Relaxed structures: Fm-3m Pd(111) on P-3m1 Sb2Te(0001)

7 cells of Pd(111) on 3 of Sb2Te(0001), with [2-31] along [1-100]; the film is strained by +2.5% and +2.5% in the plane and −2.2% along its normal. The learned potential PET-MAD placed the film on the substrate, for up to three pairs of terminations. DFT then relaxed up to 6 Å on each side of the interface, with the rest of the substrate held and the rest of the film rigid, and the same atoms of each slab alone.

The strained slab of Fm-3m Pd(111) alone (Pd42), relaxed in r2SCAN+rVV10:
42
Lattice="0 7.4751 0 -6.4736 -3.7375 0 0 0 24" pbc="T T F"
Pd -5.211 -2.735 6.545
Pd -4.285 -0.067 6.549
Pd -1.512 0.466 6.547
Pd -6.135 2.07 6.546
Pd -3.363 2.603 6.549
Pd -0.588 3.134 6.547
Pd -2.434 5.271 6.547
Pd -3.979 -1.671 8.744
Pd -5.829 0.465 8.744
Pd -3.055 0.998 8.746
Pd -0.281 1.532 8.746
Pd -4.905 3.134 8.744
Pd -2.13 3.669 8.746
Pd -1.205 6.338 8.745
Pd -5.522 -1.138 10.914
Pd -2.748 -0.606 10.914
Pd -4.597 1.531 10.914
Pd -1.824 2.064 10.914
Pd -6.447 3.667 10.914
Pd -3.673 4.2 10.913
Pd -0.898 4.734 10.914
Pd -5.215 -2.741 13.086
Pd -4.29 -0.071 13.086
Pd -1.515 0.463 13.086
Pd -6.139 2.065 13.086
Pd -3.365 2.598 13.086
Pd -0.591 3.132 13.086
Pd -2.44 5.268 13.086
Pd -3.981 -1.674 15.257
Pd -5.83 0.461 15.257
Pd -3.056 0.995 15.257
Pd -0.282 1.529 15.257
Pd -4.906 3.131 15.257
Pd -2.131 3.665 15.257
Pd -1.206 6.335 15.257
Pd -5.525 -1.141 17.454
Pd -2.751 -0.607 17.454
Pd -4.601 1.529 17.454
Pd -1.826 2.063 17.454
Pd -6.45 3.664 17.454
Pd -3.676 4.198 17.454
Pd -0.901 4.732 17.454

The interface (Pd42Sb18Te9), relaxed in r2SCAN+rVV10:
69
Lattice="0 7.4751 0 -6.4736 -3.7375 0 0 0 43.2" pbc="T T F"
Sb -6.469 -3.735 7.458
Sb -4.311 0.003 7.458
Sb -2.154 3.74 7.458
Sb -6.468 -1.238 8.973
Sb -2.152 -1.238 8.973
Sb -4.31 2.499 8.973
Sb -4.319 -2.494 11.275
Sb -2.162 1.243 11.275
Sb -0.004 4.981 11.275
Sb -4.316 0 12.789
Sb 0 0 12.789
Sb -2.158 3.737 12.789
Te -2.158 -1.246 15.34
Te -4.316 2.492 15.34
Te 0 2.492 15.34
Sb -4.316 -2.492 17.03
Sb -2.158 1.246 17.03
Sb 0 4.983 17.03
Te -4.335 0.006 18.956
Te -6.462 3.72 18.954
Te -2.148 3.759 18.96
Sb -6.466 -1.306 20.917
Sb -2.206 -1.209 20.917
Sb -4.271 2.529 20.94
Te -0.007 4.976 22.443
Te -4.305 -2.471 22.76
Te -2.144 1.262 22.773
Pd -4.593 -0.823 24.788
Pd -1.815 -0.357 24.801
Pd -3.706 1.847 24.795
Pd -0.859 2.381 24.785
Pd -5.539 3.948 24.807
Pd -2.72 4.486 24.79
Pd -6.437 1.295 24.914
Pd -4.281 -2.443 27.032
Pd -6.135 -0.329 27.049
Pd -3.366 0.231 27.033
Pd -0.588 0.755 27.036
Pd -2.426 2.898 27.032
Pd -5.192 2.367 27.054
Pd -1.523 5.575 27.052
Pd -5.824 -1.919 29.226
Pd -3.055 -1.375 29.226
Pd -4.902 0.756 29.227
Pd -2.126 1.292 29.225
Pd -3.969 3.43 29.227
Pd -1.199 3.962 29.227
Pd -0.275 6.63 29.228
Pd -4.589 -0.845 31.402
Pd -1.815 -0.311 31.402
Pd -6.439 1.291 31.402
Pd -3.665 1.825 31.402
Pd -0.89 2.358 31.402
Pd -5.514 3.96 31.402
Pd -2.74 4.494 31.402
Pd -4.28 -2.448 33.573
Pd -6.13 -0.313 33.573
Pd -3.356 0.222 33.573
Pd -0.581 0.755 33.573
Pd -5.205 2.357 33.573
Pd -2.431 2.891 33.573
Pd -1.506 5.561 33.573
Pd -5.825 -1.915 35.771
Pd -3.05 -1.381 35.771
Pd -4.9 0.755 35.771
Pd -2.126 1.289 35.771
Pd -3.975 3.424 35.771
Pd -1.201 3.958 35.771
Pd -0.276 6.628 35.771
